Relaxed structures: Au(001) on SrF2(111) (fluorite structure)

The metal film is strained to fit the substrate, and the learned potential PET-MAD placed it. DFT then relaxed the substrate's upper half and the film's two nearest planes, with the rest of the film rigid.

The substrate's slab alone (48 F and 24 Sr atoms), relaxed in r2SCAN+rVV10:
72
Lattice="8.1506 0 0 0 14.1172 0 0 0 28.552" pbc="T T F"
F 0.007 2.352 5.5
F 4.082 2.352 5.5
F 2.044 5.881 5.5
F 6.12 5.881 5.5
F 0.007 9.411 5.5
F 4.082 9.411 5.5
F 2.044 12.94 5.5
F 6.12 12.94 5.5
Sr 2.042 1.176 6.324
Sr 6.117 1.176 6.324
Sr 0.004 4.706 6.324
Sr 4.08 4.706 6.324
Sr 2.042 8.235 6.324
Sr 6.117 8.235 6.324
Sr 0.004 11.764 6.324
Sr 4.08 11.764 6.324
F 0.005 0.001 7.172
F 4.081 0.001 7.172
F 2.043 3.53 7.172
F 6.118 3.53 7.172
F 0.005 7.059 7.172
F 4.081 7.059 7.172
F 2.043 10.589 7.172
F 6.118 10.589 7.172
F 2.039 1.176 8.812
F 6.115 1.176 8.812
F 0.002 4.705 8.812
F 4.077 4.705 8.812
F 2.039 8.234 8.812
F 6.115 8.234 8.812
F 0.002 11.764 8.812
F 4.077 11.764 8.812
Sr 0 0 9.662
Sr 4.075 0 9.662
Sr 2.038 3.529 9.662
Sr 6.113 3.529 9.662
Sr 0 7.059 9.662
Sr 4.075 7.059 9.662
Sr 2.038 10.588 9.662
Sr 6.113 10.588 9.662
F 0.001 2.353 10.514
F 4.077 2.353 10.514
F 2.039 5.882 10.514
F 6.114 5.882 10.514
F 0.001 9.411 10.514
F 4.077 9.411 10.514
F 2.039 12.941 10.514
F 6.114 12.941 10.514
F 2.039 3.525 12.153
F 6.114 3.525 12.153
F 0.002 7.055 12.153
F 4.077 7.055 12.153
F 2.039 10.584 12.153
F 6.114 10.584 12.153
F 0.002 14.113 12.153
F 4.077 14.113 12.153
Sr -0.001 2.35 13.002
Sr 4.075 2.35 13.002
Sr 2.037 5.88 13.002
Sr 6.112 5.88 13.002
Sr -0.001 9.409 13.002
Sr 4.075 9.409 13.002
Sr 2.037 12.938 13.002
Sr 6.112 12.938 13.002
F 2.038 1.174 13.824
F 6.113 1.174 13.824
F 0 4.703 13.824
F 4.075 4.703 13.824
F 2.038 8.232 13.824
F 6.113 8.232 13.824
F 0 11.762 13.824
F 4.075 11.762 13.824

The strained film alone (60 Au atoms), relaxed in r2SCAN+rVV10:
60
Lattice="8.1506 0 0 0 14.1172 0 0 0 28.552" pbc="T T F"
Au 1.39 2.073 15.817
Au 4.106 2.073 15.817
Au 6.823 2.073 15.817
Au 1.39 4.896 15.817
Au 4.106 4.896 15.817
Au 6.823 4.896 15.817
Au 1.39 7.72 15.817
Au 4.106 7.72 15.817
Au 6.823 7.72 15.817
Au 1.39 10.543 15.817
Au 4.106 10.543 15.817
Au 6.823 10.543 15.817
Au 1.39 13.367 15.817
Au 4.106 13.367 15.817
Au 6.823 13.367 15.817
Au 0.03 0.662 18.018
Au 2.747 0.662 18.018
Au 5.464 0.662 18.018
Au 0.03 3.486 18.018
Au 2.747 3.486 18.018
Au 5.464 3.486 18.018
Au 0.03 6.309 18.018
Au 2.747 6.309 18.018
Au 5.464 6.309 18.018
Au 0.03 9.133 18.018
Au 2.747 9.133 18.018
Au 5.464 9.133 18.018
Au 0.03 11.956 18.018
Au 2.747 11.956 18.018
Au 5.464 11.956 18.018
Au 1.391 2.078 20.216
Au 4.108 2.078 20.216
Au 6.824 2.078 20.216
Au 1.391 4.901 20.216
Au 4.108 4.901 20.216
Au 6.824 4.901 20.216
Au 1.391 7.725 20.216
Au 4.108 7.725 20.216
Au 6.824 7.725 20.216
Au 1.391 10.548 20.216
Au 4.108 10.548 20.216
Au 6.824 10.548 20.216
Au 1.391 13.372 20.216
Au 4.108 13.372 20.216
Au 6.824 13.372 20.216
Au 0.032 0.666 22.266
Au 2.749 0.666 22.266
Au 5.466 0.666 22.266
Au 0.032 3.49 22.266
Au 2.749 3.49 22.266
Au 5.466 3.49 22.266
Au 0.032 6.313 22.266
Au 2.749 6.313 22.266
Au 5.466 6.313 22.266
Au 0.032 9.136 22.266
Au 2.749 9.136 22.266
Au 5.466 9.136 22.266
Au 0.032 11.96 22.266
Au 2.749 11.96 22.266
Au 5.466 11.96 22.266
